Relaxed structures: Ni(001) on N-ended TaN(11−21) (ε-TaN structure)

The metal film is strained to fit the substrate, and the learned potential PET-MAD placed it. DFT then relaxed the substrate's upper half and the film's two nearest planes, with the rest of the film rigid.

The substrate's slab alone (45 N and 45 Ta atoms), relaxed in r2SCAN+rVV10:
90
Lattice="6.792 5.886 0 -4.2553 11.7721 0 0 0 26.1216" pbc="T T F"
Ta 0.936 1.137 5.503
N -0.17 2.947 5.5
Ta -0.413 5.121 5.502
Ta 5.533 5.121 5.502
N -2.049 6.472 5.503
N 3.898 6.472 5.503
Ta 1.781 7.023 5.503
N 0.675 8.833 5.5
Ta 0.432 11.007 5.502
N -1.203 12.358 5.503
Ta 2.627 12.909 5.503
N 1.521 14.719 5.5
N 1.604 5.009 5.946
N -3.497 10.895 5.946
N 2.45 10.895 5.946
Ta -1.084 8.114 6.273
Ta 4.863 8.114 6.273
Ta -0.238 13.999 6.273
Ta 0.992 3.452 7.27
Ta 3.235 5.393 7.268
Ta 1.837 9.338 7.27
Ta -1.865 11.279 7.268
Ta 4.081 11.279 7.268
Ta 2.683 15.224 7.27
N 1.209 1.311 7.514
N -0.623 4.874 7.514
N 5.324 4.874 7.514
N 2.055 7.197 7.514
N 0.223 10.76 7.514
N 2.9 13.083 7.514
N 3.093 3.297 7.776
N -2.008 9.183 7.776
N 3.938 9.183 7.776
Ta 0.267 6.555 8.24
Ta 6.213 6.555 8.24
Ta 1.113 12.441 8.24
Ta -1.282 3.767 9.216
Ta -2.701 7.691 9.216
Ta 3.246 7.691 9.216
Ta -0.437 9.653 9.216
Ta -1.855 13.577 9.216
Ta 0.409 15.539 9.216
N 0.802 3.241 9.424
N 3.469 5.553 9.424
N 1.648 9.127 9.424
N -1.631 11.439 9.424
N 4.315 11.439 9.424
N 2.493 15.014 9.424
N -0.616 7.573 9.768
N 5.33 7.573 9.768
N 0.229 13.459 9.768
Ta 1.689 4.902 10.213
Ta -3.411 10.787 10.213
Ta 2.536 10.787 10.215
Ta 0.166 2.101 11.132
Ta -1.26 6.029 11.138
Ta 4.692 6.024 11.136
Ta 1.014 7.99 11.137
Ta -0.41 11.911 11.137
Ta 1.855 13.875 11.133
N -1.089 3.917 11.335
N -0.242 9.801 11.339
N 0.599 15.684 11.339
N 3.079 7.454 11.393
N -2.028 13.336 11.388
N 3.919 13.341 11.385
N 0.793 5.961 11.772
N 6.743 5.959 11.772
N 1.639 11.848 11.771
Ta -2.021 9.125 12.145
Ta 3.078 3.232 12.162
Ta 3.948 9.109 12.189
Ta 0.094 4.239 13.117
Ta 2.485 6.071 13.052
Ta 0.958 10.119 13.142
Ta -2.613 11.959 13.053
Ta 3.324 11.963 13.056
Ta 1.797 15.993 13.137
N 4.515 5.821 13.295
N -1.438 5.864 13.296
N -0.589 11.711 13.299
N 2.088 4.211 13.562
Ta -0.064 7.31 13.618
Ta 5.856 7.294 13.608
N -3 10.096 13.557
N 2.95 10.114 13.572
Ta 0.761 13.188 13.614
N -1.058 3.186 14.237
N 0.753 14.932 14.334
N -0.059 9.044 14.35

The substrate's slab alone (45 N and 45 Ta atoms), relaxed in r2SCAN+rVV10:
90
Lattice="6.792 5.886 0 -4.2553 11.7721 0 0 0 26.1216" pbc="T T F"
Ta 0.936 1.137 5.503
N -0.17 2.947 5.5
Ta -0.413 5.121 5.502
Ta 5.533 5.121 5.502
N -2.049 6.472 5.503
N 3.898 6.472 5.503
Ta 1.781 7.023 5.503
N 0.675 8.833 5.5
Ta 0.432 11.007 5.502
N -1.203 12.358 5.503
Ta 2.627 12.909 5.503
N 1.521 14.719 5.5
N 1.604 5.009 5.946
N -3.497 10.895 5.946
N 2.45 10.895 5.946
Ta -1.084 8.114 6.273
Ta 4.863 8.114 6.273
Ta -0.238 13.999 6.273
Ta 0.992 3.452 7.27
Ta 3.235 5.393 7.268
Ta 1.837 9.338 7.27
Ta -1.865 11.279 7.268
Ta 4.081 11.279 7.268
Ta 2.683 15.224 7.27
N 1.209 1.311 7.514
N -0.623 4.874 7.514
N 5.324 4.874 7.514
N 2.055 7.197 7.514
N 0.223 10.76 7.514
N 2.9 13.083 7.514
N 3.093 3.297 7.776
N -2.008 9.183 7.776
N 3.938 9.183 7.776
Ta 0.267 6.555 8.24
Ta 6.213 6.555 8.24
Ta 1.113 12.441 8.24
Ta -1.282 3.767 9.216
Ta -2.701 7.691 9.216
Ta 3.246 7.691 9.216
Ta -0.437 9.653 9.216
Ta -1.855 13.577 9.216
Ta 0.409 15.539 9.216
N 0.802 3.241 9.424
N 3.469 5.553 9.424
N 1.648 9.127 9.424
N -1.631 11.439 9.424
N 4.315 11.439 9.424
N 2.493 15.014 9.424
N -0.616 7.573 9.768
N 5.33 7.573 9.768
N 0.229 13.459 9.768
Ta 1.689 4.901 10.219
Ta -3.412 10.787 10.219
Ta 2.535 10.787 10.219
Ta 0.166 2.103 11.136
Ta -1.256 6.025 11.139
Ta 4.691 6.025 11.139
Ta 1.011 7.989 11.136
Ta -0.41 11.911 11.139
Ta 1.857 13.875 11.136
N -1.09 3.914 11.341
N -0.244 9.8 11.341
N 0.601 15.686 11.341
N 3.074 7.45 11.389
N -2.027 13.336 11.389
N 3.92 13.336 11.389
N 0.794 5.962 11.774
N 6.74 5.962 11.774
N 1.639 11.848 11.774
Ta 3.084 3.231 12.159
Ta -2.017 9.117 12.159
Ta 3.929 9.117 12.159
Ta 0.104 4.228 13.139
Ta 2.487 6.07 13.055
Ta 0.95 10.114 13.139
Ta -2.614 11.956 13.055
Ta 3.332 11.956 13.055
Ta 1.796 16 13.139
N -1.433 5.834 13.3
N 4.513 5.834 13.3
N -0.588 11.72 13.3
N 2.101 4.212 13.561
Ta -0.074 7.3 13.618
Ta 5.872 7.3 13.618
N -3 10.098 13.561
N 2.946 10.098 13.561
Ta 0.771 13.185 13.618
N -0.938 3.158 14.329
N -0.093 9.044 14.329
N 0.753 14.93 14.329

The strained film alone (68 Ni atoms), relaxed in r2SCAN+rVV10:
68
Lattice="6.792 5.886 0 -4.2553 11.7721 0 0 0 26.1216" pbc="T T F"
Ni 0.96 2.239 16.69
Ni 4.007 3.97 16.69
Ni 1.658 4.663 16.69
Ni -0.691 5.355 16.69
Ni 4.705 6.394 16.69
Ni 2.356 7.086 16.69
Ni 0.007 7.779 16.69
Ni -2.342 8.471 16.69
Ni 5.403 8.817 16.69
Ni 3.054 9.51 16.69
Ni 0.705 10.202 16.69
Ni -1.644 10.895 16.69
Ni -3.993 11.587 16.69
Ni 3.752 11.934 16.69
Ni 1.403 12.626 16.69
Ni -0.946 13.319 16.69
Ni 2.101 15.05 16.69
Ni 2.484 3.104 18.33
Ni 0.134 3.797 18.33
Ni 5.531 4.835 18.33
Ni 3.181 5.528 18.33
Ni 0.833 6.22 18.33
Ni -1.517 6.913 18.33
Ni 6.228 7.259 18.33
Ni 3.88 7.952 18.33
Ni 1.53 8.644 18.33
Ni -0.819 9.337 18.33
Ni -3.168 10.029 18.33
Ni 4.577 10.375 18.33
Ni 2.228 11.068 18.33
Ni -0.121 11.76 18.33
Ni -2.47 12.453 18.33
Ni 2.926 13.491 18.33
Ni 0.577 14.184 18.33
Ni 0.959 2.238 20.068
Ni 4.006 3.969 20.068
Ni 1.657 4.661 20.068
Ni -0.692 5.354 20.068
Ni 4.704 6.393 20.068
Ni 2.355 7.085 20.068
Ni 0.006 7.777 20.068
Ni -2.343 8.47 20.068
Ni 5.402 8.816 20.068
Ni 3.053 9.509 20.068
Ni 0.704 10.201 20.068
Ni -1.645 10.894 20.068
Ni -3.994 11.586 20.068
Ni 3.751 11.932 20.068
Ni 1.402 12.625 20.068
Ni -0.947 13.317 20.068
Ni 2.1 15.049 20.068
Ni 2.483 3.103 21.801
Ni 0.134 3.796 21.801
Ni 5.53 4.834 21.801
Ni 3.181 5.527 21.801
Ni 0.832 6.219 21.801
Ni -1.518 6.912 21.801
Ni 6.228 7.258 21.801
Ni 3.879 7.951 21.801
Ni 1.529 8.643 21.801
Ni -0.82 9.335 21.801
Ni -3.169 10.028 21.801
Ni 4.576 10.374 21.801
Ni 2.227 11.067 21.801
Ni -0.122 11.759 21.801
Ni -2.471 12.452 21.801
Ni 2.925 13.49 21.801
Ni 0.576 14.183 21.801
